Relaxed structures: amorphous SiO2/HfO2 with an oxide layer of 50% Be and 50% Sc

Each slab has the added oxide between SiO2 below and HfO2 above. Learned potentials melted, quenched and relaxed it. DFT then relaxed only its middle, for up to 12 steps.

A slab (Be4Hf24O106Sc4Si24), relaxed in r2SCAN:
162
Lattice="10.5 0 0 0 10.5 0 0 0 28" pbc="T T F"
O 0.076 7.246 5.09
O 2.615 6.814 5.266
O 7.717 6.801 5.62
O 3.907 4.44 5.671
O 1.752 9.341 5.732
O 5.443 2.107 5.757
O 6.523 4.466 5.808
Si 1.427 7.761 5.842
O 3.986 0.092 5.917
O 5.176 6.732 5.909
Si 9.23 7.217 6.019
Si 3.738 6.014 6.099
O 6.92 10.473 6.102
Si 5.208 3.607 6.234
O 9.103 8.836 6.205
Si 5.449 0.635 6.436
Si 6.545 5.991 6.375
Si 2.524 10.424 6.664
O 1.488 1.186 6.89
Si 8.323 10.082 6.873
O 9.348 0.839 7.075
O 10.342 3.313 7.104
O 9.539 5.99 7.064
O 1.266 7.563 7.459
Si 0.108 1.765 7.584
O 3.376 6.123 7.684
O 5.057 3.62 7.85
Si 10.142 4.735 7.884
O 6.45 5.825 8.026
O 5.37 0.556 8.056
O 2.964 9.984 8.183
O 7.96 9.428 8.299
O 1.083 5.178 8.495
Si 2.001 6.512 8.455
Si 5.653 4.68 8.913
Si 4.172 0.146 9.061
O 9.138 4.212 9.068
O 0.647 1.742 9.158
O 8.358 1.515 9.519
O 3.423 1.475 9.639
O 6.699 3.668 9.645
Si 8.531 10.336 9.588
O 2.185 7.278 9.835
O 9.969 9.703 9.79
Si 8.201 3.133 9.851
O 4.715 5.29 10.086
O 4.615 9.657 10.244
Si 1.873 1.432 10.26
Sc 0.986 8.742 10.496
O 7.683 9.943 10.924
O 1.803 10.431 10.9
O 1.832 2.54 11.424
O 8.445 3.401 11.435
O 5.362 7.511 11.402
Si 5.051 5.923 11.544
Si 4.787 8.959 11.655
O 6.52 5.36 11.948
O 0.701 7.435 12.162
Si 7.845 4.542 12.42
O 5.792 9.995 12.521
Si 7.457 10.081 12.476
O 3.768 5.792 12.587
Be 2.209 2.524 12.84
O 9.103 5.45 12.869
Be 10.231 6.471 12.893
O 3.666 8.916 12.867
O 8.015 0.914 13.213
Sc 2.339 7.27 13.325
O 7.912 8.787 13.346
O 0.127 0.932 13.357
O 2.682 0.965 13.501
O 5.13 1.882 13.555
O 7.225 3.702 13.658
O 2.067 3.774 13.834
Be 3.393 4.825 13.976
Hf 4.479 0.14 14.115
Si 1.366 0.298 14.193
Si 9.271 1.208 14.219
Si 5.868 3.127 14.273
O 1.357 9.148 14.35
O 0.389 6.409 14.375
O 4.833 4.338 14.527
Sc 0.388 4.261 14.788
O 6.137 7.28 14.76
Si 7.191 8.48 14.808
O 9.338 2.691 14.926
O 3.003 6.048 15.058
O 6.287 9.863 15.146
O 9.331 0.027 15.357
Hf 10.449 8.107 15.503
O 6.462 2.458 15.638
O 1.388 0.941 15.668
O 8.489 8.028 15.718
Sc 5.131 6.037 15.85
O 4.084 0.351 16.142
Be 8.014 2.999 16.109
O 7.926 4.477 16.603
O 1.028 4.241 16.725
Hf 6.256 0.832 16.858
O 0.68 6.903 16.928
O 4.154 4.638 17.131
O 3.996 7.316 17.058
O 0.528 9.335 17.147
O 8.128 1.808 17.197
Hf 2.449 5.819 17.202
Hf 9.406 0.294 17.384
Hf 2.323 0.533 17.353
O 7.538 9.871 17.462
O 6.615 6.847 17.867
O 0.354 1.466 18.059
O 5.335 1.768 18.248
O 2.675 2.216 18.236
Hf 7.799 5.226 18.34
Hf 0.764 3.345 18.527
Hf 4.336 3.393 18.649
O 9.136 6.985 18.654
Hf 0.396 7.924 18.728
Hf 7.565 8.372 18.721
Hf 4.015 8.111 18.849
O 2.255 7.095 18.9
O 2.721 9.671 18.884
O 9.547 4.299 19.07
O 6.046 4.444 19.131
O 2.389 4.53 19.065
O 9.45 9.518 19.116
O 5.745 9.172 19.16
O 0.68 0.824 20.746
O 4.17 0.824 20.746
O 7.676 0.819 20.744
O 0.683 6.071 20.727
O 4.166 6.072 20.728
O 7.676 6.065 20.725
O 0.678 3.542 20.939
O 4.178 3.542 20.939
O 7.678 3.537 20.93
O 0.681 8.796 20.929
O 4.176 8.796 20.929
O 7.678 8.792 20.922
Hf 2.428 4.659 21.217
Hf 5.929 4.653 21.213
Hf 9.428 4.653 21.213
Hf 2.428 9.915 21.226
Hf 5.928 9.909 21.221
Hf 9.43 9.909 21.222
Hf 0.678 2.072 22.333
Hf 4.178 2.073 22.332
Hf 7.678 2.07 22.329
Hf 0.68 7.319 22.313
Hf 4.176 7.321 22.314
Hf 7.678 7.318 22.308
O 2.427 0.777 22.709
O 5.928 0.774 22.699
O 9.428 0.772 22.701
O 2.426 6.026 22.692
O 5.926 6.025 22.679
O 9.429 6.022 22.681
O 2.428 8.469 22.745
O 5.93 8.465 22.74
O 9.427 8.462 22.738
O 2.428 3.221 22.752
O 5.931 3.219 22.751
O 9.424 3.217 22.75

A slab (Be4Hf24O106Sc4Si24), relaxed in r2SCAN:
162
Lattice="10.5 0 0 0 10.5 0 0 0 28" pbc="T T F"
O 3.533 9.895 5.095
O 1.272 0.677 5.183
O 3.287 2.171 5.15
O 3.229 7.18 5.444
O 9.991 2.781 5.537
Si 2.821 0.724 5.697
O 2.45 4.68 5.661
O 5.011 3.895 5.838
O 9.232 0.253 5.886
Si 0.002 1.269 5.944
O 7.404 2.807 5.994
Si 3.462 3.5 6.057
Si 3.416 8.642 6.125
Si 2.376 6.126 6.355
Si 8.826 3.444 6.465
O 0.836 6.633 6.517
O 8.62 5.064 6.564
Si 6.089 3.212 6.841
O 1.993 8.897 6.921
O 7.237 9.408 7.012
O 4.726 8.61 7.058
Si 8.752 9.887 7.186
O 3.221 0.674 7.304
O 6.768 6.92 7.258
Si 0.744 7.982 7.447
O 9.786 8.64 7.358
O 0.48 1.343 7.504
O 5.498 1.942 7.664
O 3.233 3.182 7.657
Si 7.53 5.58 7.68
Si 6.188 8.374 7.676
O 6.457 4.384 7.893
O 3.021 6.167 7.87
O 9.069 2.975 8.007
Si 3.953 1.817 8.205
O 8.807 0.345 8.505
Si 9.789 1.639 8.564
O 1.075 7.558 8.981
O 8.251 5.699 9.128
Si 2.544 6.937 9.255
O 6.16 8.496 9.285
O 3.578 8.146 9.63
O 3.916 1.721 9.755
O 10.165 1.735 10.166
Si 5.049 7.938 10.299
O 2.534 5.951 10.542
Si 8.384 5.126 10.647
O 5.125 6.321 10.563
O 9.609 4.07 10.889
Si 4.108 2.364 11.211
O 3.971 3.968 11.278
O 7.101 4.396 11.269
Si 3.897 5.574 11.355
O 8.965 6.424 11.426
Si 9.661 2.582 11.487
O 5.194 8.662 11.747
O 5.529 1.959 11.845
O 3.086 1.32 11.953
Be 6.766 3.079 12.026
O 8.108 8.823 12.041
O 8.195 2.103 12.133
O 0.309 8.307 12.062
Si 9.3 7.758 12.212
O 2.899 8.924 12.716
O 0.171 2.529 12.809
O 3.911 6.33 12.837
Be 4.124 8.012 12.795
Sc 4.696 0.096 12.875
Si 1.369 8.816 13.221
Be 7.853 1.062 13.271
O 6.647 0.072 13.386
Hf 1.881 1.61 13.542
O 6.261 3.6 13.619
O 2.969 3.351 13.723
Hf 7.024 8.542 13.706
O 1.011 10.316 13.683
O 9.01 7.406 13.828
O 6.513 6.292 14.169
O 4.962 8.38 14.193
O 3.942 1.106 14.433
Si 7.08 4.776 14.421
O 1.212 7.691 14.417
O 8.704 4.693 14.521
O 8.734 1.254 14.608
Hf 4.487 3.032 14.793
Sc 4.564 6.513 14.799
Sc 9.969 3.093 15.019
Hf 10.24 6.559 15.192
O 0.751 4.837 15.42
O 7.789 9.269 15.369
O 1.131 2.016 15.476
O 3.725 4.84 15.642
Si 8.404 0.18 15.812
O 6.487 4.406 15.915
O 7.324 1.019 16.721
O 2.57 10.181 16.72
O 4.052 2.458 16.796
O 9.664 10.347 16.771
Hf 2.15 5.241 16.854
O 8.998 6.427 16.886
O 0.955 7.016 16.895
O 3.642 6.943 16.974
Hf 2.15 1.508 17.119
O 9.365 3.446 17.061
Hf 7.769 4.874 17.414
Sc 2.367 8.502 17.475
O 1.84 3.471 17.738
O 6.446 6.228 18.118
Si 7.125 1.538 18.211
O 6.659 3.138 18.258
O 0.638 1.434 18.575
Hf 4.635 2.941 18.62
Hf 10.093 6.936 18.6
Hf 0.009 3.485 18.713
Hf 4.728 6.751 18.667
Hf 10.005 10.187 18.697
O 5.744 0.926 18.776
O 0.868 5.352 18.785
O 0.828 8.674 18.792
O 3.872 4.923 18.947
O 3.888 8.714 19.031
O 8.463 1.318 19.117
O 3.418 1.352 19.146
O 8.838 4.983 19.183
O 8.793 8.526 19.166
Be 4.518 10.489 19.235
O 9.935 3.249 20.811
O 4.682 3.255 20.794
O 4.683 6.756 20.79
O 9.934 6.751 20.811
O 9.933 10.248 20.808
O 4.681 10.257 20.794
O 2.157 3.255 20.992
O 7.409 3.257 20.999
O 2.154 6.754 20.988
O 7.411 6.759 20.999
O 2.154 10.252 20.989
O 7.407 10.261 21.001
Hf 3.274 1.504 21.275
Hf 8.525 1.507 21.295
Hf 3.273 5.006 21.275
Hf 8.526 5.007 21.295
Hf 3.273 8.504 21.273
Hf 8.525 8.51 21.293
Hf 0.694 3.251 22.39
Hf 5.935 3.258 22.382
Hf 0.693 6.752 22.39
Hf 5.935 6.759 22.379
Hf 0.692 10.25 22.388
Hf 5.934 10.26 22.383
O 4.642 5.011 22.749
O 4.642 8.509 22.747
O 1.844 1.501 22.807
O 4.644 1.511 22.751
O 7.085 1.511 22.817
O 9.902 1.501 22.763
O 1.84 5.005 22.807
O 7.082 5.009 22.812
O 9.898 5 22.768
O 1.842 8.499 22.807
O 7.082 8.51 22.813
O 9.898 8.508 22.767

A slab (Be4Hf24O106Sc4Si24), relaxed in r2SCAN:
162
Lattice="10.5 0 0 0 10.5 0 0 0 28" pbc="T T F"
O 6.418 1.572 5.261
O 6.151 4.342 5.287
O 4.098 6.416 5.263
O 1.29 6.825 5.307
O 8.534 3.008 5.434
O 9.166 7.465 5.407
O 7.341 9.453 5.568
O 0.769 2.7 5.833
Si 6.956 3.012 5.831
O 6.619 6.899 5.839
O 4.811 10.078 5.827
O 10.021 4.987 5.896
Si 5.498 5.743 5.895
Si 6.309 0.128 6.021
Si 10.364 6.546 6.037
Si 2.75 7.057 6.002
Si 7.791 7.989 6.121
Si 9.867 3.431 6.242
O 2.774 8.665 6.232
O 2.642 0.963 6.291
Si 3.431 10.082 6.655
Si 2.055 2.389 6.79
O 3.116 3.634 6.81
O 5.06 5.32 7.401
O 2.64 6.227 7.395
O 6.863 2.955 7.464
O 6.517 0.387 7.606
O 10.346 6.828 7.648
O 8.091 8.083 7.729
O 9.66 3.035 7.817
Si 3.524 4.917 7.754
O 1.585 2.335 8.348
O 3.594 10.123 8.262
Si 6.589 1.735 8.491
Si 9.029 7.041 8.568
O 8.13 5.674 8.742
Si 0.207 2.765 9.039
O 5.055 1.668 9.147
O 3.381 4.471 9.287
Si 4.449 0.186 9.531
O 7.613 1.894 9.74
O 0.342 4.205 9.743
O 5.743 9.732 9.742
O 5.892 4.668 9.94
Si 7 5.821 9.92
O 6.284 7.26 9.936
O 9.464 7.618 10.012
O 10.465 1.604 10.167
Si 4.384 4.682 10.534
Si 6.21 8.632 10.801
O 3.557 0.021 10.902
O 3.96 6.088 11.207
Si 0.69 4.519 11.287
O 7.77 5.754 11.341
Si 7.396 1.839 11.354
O 1.273 6.019 11.36
Si 9.209 8.401 11.405
O 7.68 8.934 11.404
O 10.237 9.699 11.455
Si 10.216 0.853 11.574
O 4.311 3.537 11.66
O 6.004 1.255 11.79
O 2.568 8.229 11.848
O 1.641 3.442 11.947
O 8.713 1.216 12.019
Si 2.643 6.609 12.029
O 5.138 8.656 12.017
O 9.802 4.259 12.077
Si 3.678 9.406 12.115
O 7.296 3.313 12.181
Si 8.287 4.611 12.339
Be 3.004 3.151 12.352
O 9.598 7.693 12.808
O 0.691 0.973 12.872
Hf 5.343 2.434 13.346
O 2.745 6.076 13.534
O 3.422 9.983 13.594
O 3.325 2.419 13.656
O 8.176 5.239 13.8
Sc 0.325 9.506 13.785
Be 8.96 6.84 14.013
O 5.899 0.977 14.388
Hf 1.498 2.028 14.644
O 7.554 7.488 14.674
O 1.713 8.397 14.687
O 9.071 9.816 14.681
O 5.6 3.954 14.761
Be 3.009 9.191 14.858
Be 7.825 8.973 15.006
Hf 6.699 5.688 15.142
Sc 1.642 6.465 15.139
O 10.068 6.585 15.134
O 0.217 3.299 15.265
O 0.738 0.354 15.441
Sc 5.388 0.164 16.037
O 3.875 9.206 16.182
O 7.108 9.596 16.222
O 2.776 2.228 16.314
O 2.768 5.098 16.377
Hf 9.447 0.248 16.52
O 8.223 1.906 16.579
O 7.984 5.397 16.636
O 5.373 5.679 16.618
Hf 4.412 3.776 16.679
O 5.386 1.97 16.907
Sc 9.607 3.418 16.969
Hf 9.742 6.832 17.082
O 1.178 7.152 17.147
O 9.339 8.851 17.252
O 0.169 1.704 17.664
O 0.047 5.011 17.829
Hf 4.095 8.843 18.146
Hf 2.067 1.785 18.156
Hf 6.952 2.067 18.222
Hf 1.976 5.573 18.159
O 5.819 7.574 18.247
Hf 7.358 8.975 18.194
O 5.641 10.172 18.197
O 5.669 3.879 18.34
Hf 6.67 5.641 18.282
O 2.916 3.634 18.597
O 3.004 0.097 18.653
O 8.223 0.311 18.653
O 8.219 3.61 18.671
O 8.296 7.041 18.685
O 3.217 7.106 18.751
O 1.794 1.922 20.348
O 1.794 5.424 20.348
O 1.795 8.922 20.348
O 7.044 1.922 20.351
O 7.044 5.423 20.351
O 7.045 8.92 20.35
O 4.323 1.921 20.546
O 4.323 5.42 20.545
O 9.572 5.419 20.549
O 4.323 8.922 20.545
O 9.573 8.92 20.548
O 9.572 1.919 20.551
Hf 3.212 0.172 20.833
Hf 8.462 0.167 20.835
Hf 3.211 3.672 20.831
Hf 8.46 3.668 20.837
Hf 3.21 7.171 20.831
Hf 8.46 7.169 20.836
Hf 0.548 1.919 21.936
Hf 5.797 1.92 21.936
Hf 0.548 5.418 21.936
Hf 5.797 5.42 21.936
Hf 0.549 8.918 21.935
Hf 5.796 8.92 21.935
O 1.845 0.171 22.305
O 7.094 0.17 22.308
O 1.843 3.671 22.304
O 7.093 3.672 22.309
O 1.844 7.171 22.307
O 7.093 7.171 22.31
O 4.652 0.172 22.358
O 9.903 0.168 22.361
O 4.652 3.672 22.359
O 9.902 3.669 22.363
O 4.652 7.171 22.357
O 9.904 7.169 22.36

A slab (Be4Hf24O106Sc4Si24), relaxed in r2SCAN:
162
Lattice="10.5 0 0 0 10.5 0 0 0 28" pbc="T T F"
O 2.559 4.74 5.144
O 5.259 4.156 5.214
O 4.433 6.752 5.158
O 10.474 4.151 5.481
Si 4.066 5.213 5.592
O 2.59 8.597 5.59
O 5.955 1.586 5.698
O 5.133 9.379 5.654
O 7.864 3.404 5.891
O 10.284 9.016 5.869
Si 4.122 8.143 5.997
Si 6.244 3.152 6.078
Si 1.242 4.993 6.095
O 0.971 6.608 6.127
O 7.634 10.082 6.155
Si 6.064 0.06 6.312
Si 1.165 8.214 6.298
Si 9.262 3.897 6.556
Si 8.955 9.348 6.794
O 3.843 5.244 7.191
O 9.126 5.378 7.198
O 8.441 7.936 7.368
O 5.896 3.523 7.624
O 1.379 4.453 7.647
O 4.256 7.725 7.595
O 5.434 0.229 7.812
O 9.848 2.943 7.77
O 1.408 8.662 7.831
O 6.817 6.023 7.971
Si 8.358 6.497 8.048
O 9.446 10.3 8.008
Si 3.867 6.323 8.385
O 7.364 1.546 8.67
Si 0.545 3.571 8.745
Si 6.134 4.733 8.685
Si 5.764 1.289 9.022
O 2.458 6.516 9.076
Si 8.457 0.42 9.179
O 4.476 2.303 9.171
Si 1.585 7.856 9.248
O 4.858 5.555 9.376
O 1.716 2.637 9.466
O 8.527 6.317 9.635
O 7.596 9.592 9.643
O 10.48 4.54 9.848
O 0.212 7.299 9.838
O 3.01 0.422 10.003
Si 3.12 2.019 10.033
O 6.633 4.054 10.064
Si 9.935 5.979 10.317
O 9.216 1.154 10.426
O 4.888 8.904 10.384
O 2.249 8.63 10.477
O 5.873 0.679 10.563
Si 6.357 9.594 10.715
Si 3.467 9.606 10.813
O 3.484 2.479 11.588
O 8.344 3.486 11.639
Si 6.895 4.248 11.67
Si 9.096 2.067 11.783
O 9.815 5.741 11.848
O 6.915 8.99 12.076
O 6.71 5.699 12.315
O 3.476 9.961 12.389
O 0.064 2.184 12.471
O 5.934 3.155 12.629
Si 4.457 2.399 12.895
O 8.233 1.367 13.01
Sc 6.788 7.531 13.346
O 5.253 1.002 13.427
Si 9.611 5.603 13.42
O 9.02 7.109 13.647
Be 6.93 1.968 13.682
Si 4.375 10.068 13.74
O 0.662 5.067 13.815
Sc 1.17 3.081 13.919
Be 9.592 1.165 13.956
O 3.46 2.804 14.128
O 8.658 4.574 14.141
O 5.091 8.655 14.056
O 9.985 10.245 14.19
Hf 9.478 8.593 14.934
O 10.068 2.338 14.967
O 7.263 2.502 15.104
Be 8.661 3.417 15.123
O 3.496 10.316 15.067
O 3.661 6.521 15.231
Sc 1.805 5.853 15.306
O 7.439 8.208 15.254
O 0.62 7.523 15.448
O 1.724 3.624 15.92
Be 4.73 5.664 15.905
Sc 3.796 8.52 15.961
O 4.732 4.224 16.441
Hf 3.55 2.549 16.489
O 8.869 3.704 16.75
O 5.775 6.345 16.819
O 9.314 8.964 16.937
O 1.895 1.288 17.011
Hf 0.113 2.357 17.043
O 8.908 1.137 17.085
O 5.325 1.46 17.06
Hf 7.231 2.31 17.128
O 1.729 6.068 17.217
O 8.964 6.498 17.165
Hf 7.218 7.719 17.202
O 5.267 8.951 17.21
O 2.223 8.808 17.358
Hf 0.403 7.625 17.579
O 3.335 3.398 18.319
O 7.005 3.822 18.439
Hf 8.89 4.996 18.446
Hf 5.401 5.113 18.445
O 0.198 3.784 18.469
Hf 1.851 10.383 18.532
Hf 5.531 10.424 18.511
O 7.297 9.121 18.648
Hf 9.015 10.223 18.569
Hf 1.988 4.806 18.681
O 0.166 1.119 18.943
O 3.684 0.556 19.046
O 7.186 1.104 18.966
O 7.1 6.299 18.992
O 0.221 9.087 18.975
O 3.7 6.047 19.057
O 0.119 6.251 19.105
O 1.919 5.077 20.682
O 5.421 5.077 20.682
O 8.922 5.076 20.68
O 1.921 10.325 20.683
O 5.419 10.326 20.683
O 8.923 10.326 20.684
O 1.921 2.351 20.875
O 5.421 2.352 20.877
O 8.918 2.352 20.875
O 1.92 7.603 20.873
O 5.421 7.603 20.877
O 8.92 7.602 20.875
Hf 0.169 1.237 21.165
Hf 3.67 1.236 21.166
Hf 7.169 1.237 21.166
Hf 0.169 6.487 21.164
Hf 3.67 6.488 21.164
Hf 7.17 6.488 21.164
Hf 1.921 3.823 22.265
Hf 5.421 3.823 22.265
Hf 8.92 3.824 22.265
Hf 1.921 9.073 22.266
Hf 5.421 9.073 22.267
Hf 8.921 9.073 22.267
O 0.169 5.117 22.638
O 3.669 5.117 22.638
O 7.172 5.116 22.638
O 0.171 10.367 22.64
O 3.67 10.367 22.641
O 7.17 10.366 22.64
O 0.17 2.676 22.688
O 3.67 2.676 22.691
O 7.17 2.675 22.693
O 0.171 7.925 22.689
O 3.669 7.925 22.69
O 7.171 7.925 22.692

A slab (Be4Hf24O106Sc4Si24), relaxed in r2SCAN:
162
Lattice="10.5 0 0 0 10.5 0 0 0 28" pbc="T T F"
O 8.712 0.802 5.213
O 0.924 1.578 5.328
O 3.571 0.845 5.38
O 3.072 6.178 5.369
O 9.361 3.34 5.455
O 2.744 3.464 5.469
O 6.132 10.405 5.611
O 8.337 8.736 5.654
Si 9.87 1.815 5.793
O 0.664 5.128 5.776
O 4.128 8.732 5.839
Si 2.43 1.911 5.897
O 8.807 6.131 5.865
Si 2.249 4.91 6.017
Si 7.721 10.218 5.957
Si 4.583 10.281 6.138
Si 9.651 4.77 6.199
Si 3.612 7.319 6.425
Si 8.448 7.494 6.695
O 4.711 6.505 7.303
O 9.931 1.533 7.396
O 7.008 7.413 7.389
O 2.352 7.602 7.435
O 2.51 1.845 7.524
O 2.392 4.998 7.642
O 7.852 10.403 7.569
O 4.439 0.126 7.741
O 9.295 4.494 7.771
O 9.434 7.773 7.973
O 7.606 2.42 8.065
O 6.715 4.896 8.153
Si 6.062 6.389 8.164
Si 8.604 1.15 8.25
Si 3.667 1.329 8.543
Si 7.96 3.932 8.524
Si 2.115 6.365 8.474
O 4.771 2.489 8.919
O 0.681 6.324 9.191
Si 9.911 7.319 9.412
O 5.813 7.087 9.624
O 3.19 6.435 9.735
O 8.822 0.862 9.816
O 3.048 0.668 9.893
O 10.495 8.736 9.958
O 8.203 3.894 10.132
O 8.692 6.671 10.224
Si 5.009 3.258 10.37
O 5.633 4.704 10.411
Si 4.375 7.259 10.435
O 4.043 8.815 10.4
Sc 7.086 6.092 11.149
Si 3.255 10.065 11.077
O 3.649 3.206 11.229
O 6.182 2.393 11.253
Si 8.629 0.623 11.423
Si 7.605 3.229 11.498
Si 0.311 9.12 11.478
O 1.863 9.467 11.667
O 4.93 6.793 11.917
O 7.279 10.419 11.899
O 9.963 10.396 11.961
O 8.642 2.146 12.106
O 10.37 7.792 12.297
O 4.043 0.088 12.36
O 7.398 4.473 12.471
Si 3.137 3.515 12.73
O 1.552 3.453 12.835
Sc 5.833 0.818 12.933
O 7.73 6.882 12.987
O 3.288 5.185 13.161
Si 4.418 6.353 13.449
Si 9.229 7.397 13.392
O 3.988 2.632 13.795
Be 7.187 5.363 13.764
Sc 1.198 4.978 14.053
O 9.859 6.085 14.074
O 3.83 7.666 14.134
O 5.654 5.645 14.25
O 9.178 8.698 14.355
O 6.972 1.77 14.485
O 5.324 10.337 14.629
Sc 3.509 9.461 14.796
O 9.859 0.683 14.936
O 10.18 3.923 15.109
O 7.78 4.62 15.091
Hf 8.829 2.332 15.219
Be 3.331 2.599 15.217
Si 10.19 9.637 15.23
Be 9.255 5.253 15.283
O 1.245 9.11 15.268
O 2.31 3.704 15.589
O 1.482 6.17 15.661
Hf 5.888 1.071 16.119
O 3.738 1.457 16.236
Hf 6.145 4.952 16.356
O 5.341 3.139 16.739
O 7.193 6.72 16.707
O 4.211 9.287 16.71
O 7.709 1.978 16.849
O 9.688 5.908 16.759
O 9.765 9.171 16.758
Hf 0.879 4.267 16.894
O 4.692 6.31 16.915
Hf 0.696 7.454 16.936
O 10.185 2.464 17.12
O 6.886 9.957 17.194
Hf 5.869 8.11 17.365
Be 0.944 1.696 17.813
O 7.332 4.457 18.042
O 1.62 0.377 18.068
Hf 3.817 2.621 18.131
O 1.873 2.924 18.094
O 1.548 5.696 18.119
O 2.191 8.045 18.092
Hf 8.428 6.184 18.376
Hf 8.582 9.524 18.395
Hf 3.147 9.784 18.403
Hf 8.639 2.792 18.466
Hf 3.382 6.257 18.471
O 4.536 0.881 18.849
O 9.841 7.793 18.813
O 7.283 7.959 18.825
O 9.323 0.854 18.944
O 4.313 4.442 18.89
O 9.753 4.42 18.916
O 4.576 7.966 18.955
O 8.561 6.155 20.549
O 3.304 2.637 20.551
O 8.558 2.655 20.55
O 3.309 6.126 20.557
O 3.303 9.65 20.56
O 8.555 9.644 20.558
O 5.832 2.646 20.738
O 0.588 6.149 20.749
O 5.834 6.143 20.74
O 0.581 2.648 20.752
O 0.582 9.646 20.765
O 5.827 9.647 20.754
Hf 4.712 0.898 21.04
Hf 9.969 0.898 21.043
Hf 4.713 4.393 21.035
Hf 9.968 4.401 21.036
Hf 4.72 7.892 21.038
Hf 9.968 7.896 21.047
Hf 2.052 2.644 22.139
Hf 7.297 2.651 22.131
Hf 2.052 6.14 22.141
Hf 7.302 6.146 22.131
Hf 2.053 9.644 22.148
Hf 7.3 9.648 22.139
O 3.342 0.897 22.517
O 8.588 0.905 22.505
O 3.342 4.384 22.511
O 8.589 4.405 22.501
O 3.344 7.888 22.505
O 8.592 7.897 22.514
O 0.901 0.899 22.573
O 6.15 0.903 22.564
O 0.899 4.399 22.569
O 6.147 4.397 22.56
O 0.904 7.891 22.578
O 6.153 7.894 22.562

A slab (Be4Hf24O106Sc4Si24), relaxed in r2SCAN:
162
Lattice="10.5 0 0 0 10.5 0 0 0 28" pbc="T T F"
O 4.519 5.859 5.093
O 6.736 7.377 5.232
O 4.384 8.617 5.195
O 4.951 3.143 5.428
O 5.227 0.574 5.63
O 8.844 5.83 5.57
Si 5.155 7.275 5.616
O 8.979 3.137 5.769
O 2.621 10.382 5.882
O 0.638 4.596 6.027
Si 4.517 4.554 6.084
Si 4.161 9.939 6.101
Si 8.043 7.101 6.167
O 9.036 8.365 6.229
O 8.569 0.456 6.276
O 1.422 2.11 6.337
Si 9.541 4.578 6.286
Si 5.426 1.963 6.445
Si 8.461 1.982 6.791
O 3.075 4.313 6.778
Si 1.598 0.597 6.918
Si 1.624 3.633 6.891
O 6.899 2.22 7.01
Si 9.264 9.726 7.066
O 0.322 10.137 7.11
O 5.689 4.797 7.191
O 5.017 7.252 7.243
O 7.51 6.721 7.665
O 4.37 9.854 7.741
O 4.508 1.939 7.799
O 9.303 4.631 7.92
Si 6.006 6.187 7.963
O 9.339 2.092 8.172
O 2.257 0.732 8.396
O 1.1 3.578 8.444
O 8.564 9.489 8.533
Si 3.866 0.668 8.582
Si 10.008 3.449 8.805
O 5.656 6.019 9.533
O 4.27 0.734 10.136
Si 8.595 9.678 10.143
O 9.854 3.544 10.373
O 7.382 0.102 10.604
O 10.02 10.372 10.627
O 3.857 7.553 10.808
O 8.545 8.169 10.766
Si 5.043 6.534 10.967
O 1.882 1.009 11.44
O 7.45 3.142 11.485
Si 8.805 3.967 11.532
O 8.56 5.563 11.457
O 1.493 8.807 11.526
Si 3.544 0.652 11.625
Sc 6.432 1.479 11.571
Be 3.034 8.557 11.562
Si 0.786 10.205 11.599
Si 7.971 7.047 11.76
O 6.363 7.052 11.79
O 4.433 5.301 11.896
O 3.753 9.732 12.252
O 4.428 1.8 12.372
O 9.74 3.575 12.852
O 0.239 0.214 13.13
Sc 1.132 2.442 13.129
O 2.824 3.621 13.229
O 8.52 7.394 13.247
Si 3.733 5.004 13.304
O 6.889 0.956 13.384
Be 3.721 2.312 13.703
O 2.508 1.277 13.997
O 2.717 6.065 13.996
O 4.945 4.706 14.406
Si 10.33 10.195 14.623
Si 7.582 1.265 14.74
Sc 9.377 4.116 14.745
O 10.288 5.991 14.712
Si 9.257 7.308 14.656
O 10.284 8.583 14.774
O 8.927 0.375 14.934
O 0.418 2.896 15.037
O 7.908 2.82 15.151
O 4.298 2.415 15.31
O 4.445 9.809 15.63
Hf 1.722 6.105 15.702
O 0.927 0.064 15.796
Hf 3.025 0.65 15.774
Si 4.67 3.944 15.823
O 8.158 7.221 15.809
O 6.684 0.962 16.085
O 2.4 7.863 16.247
Be 5.785 10.229 16.167
O 3.416 4.748 16.519
O 5.913 3.963 16.941
Hf 0.452 2.661 17.039
O 9.193 4.068 17.014
O 1.057 4.642 17.069
O 0.141 6.987 17.112
O 2.388 2.02 17.178
Hf 7.594 2.641 17.361
Hf 0.839 8.934 17.419
O 6.012 9.341 17.399
O 9.369 1.603 17.524
Hf 4.117 8.171 17.474
O 9.316 9.292 17.487
Sc 7.558 7.9 17.562
O 2.727 9.924 17.632
O 5.634 6.773 17.664
Hf 9.884 5.616 18.255
O 2.997 6.591 18.414
Hf 2.574 4.61 18.554
O 7.998 6.225 18.621
O 7.347 1.1 18.709
O 0.628 0.194 18.83
Hf 6.114 5.163 18.825
O 4.399 1.114 18.864
Hf 9.122 0.089 18.956
Hf 2.429 1.064 18.991
O 1.224 2.965 19.127
O 7.479 3.679 19.123
Hf 5.853 10.379 19.18
O 4.378 4.107 19.296
O 0.996 8.238 19.309
O 4.42 8.806 19.353
O 7.684 9.09 19.395
O 0.965 5.588 19.48
Be 1.862 6.947 19.471
O 2.539 1.867 20.945
O 6.031 1.864 20.946
O 9.526 1.864 20.947
O 2.535 7.123 20.92
O 6.029 7.118 20.924
O 9.527 7.119 20.921
O 2.535 4.393 21.13
O 6.031 4.391 21.14
O 9.531 4.39 21.135
O 2.538 9.65 21.118
O 6.04 9.648 21.121
O 9.535 9.648 21.119
Hf 0.784 3.278 21.427
Hf 4.283 3.275 21.432
Hf 7.78 3.277 21.433
Hf 0.786 8.533 21.398
Hf 4.287 8.53 21.4
Hf 7.786 8.53 21.402
Hf 2.538 0.609 22.522
Hf 6.038 0.609 22.525
Hf 9.536 0.608 22.524
Hf 2.535 5.871 22.509
Hf 6.031 5.871 22.516
Hf 9.533 5.871 22.511
O 0.785 1.904 22.897
O 4.285 1.903 22.906
O 7.78 1.905 22.908
O 0.785 4.723 22.945
O 0.782 7.163 22.87
O 4.28 7.163 22.877
O 7.78 7.163 22.879
O 0.787 9.96 22.936
O 4.289 9.959 22.936
O 7.79 9.96 22.942
O 4.28 4.721 22.952
O 7.783 4.723 22.951
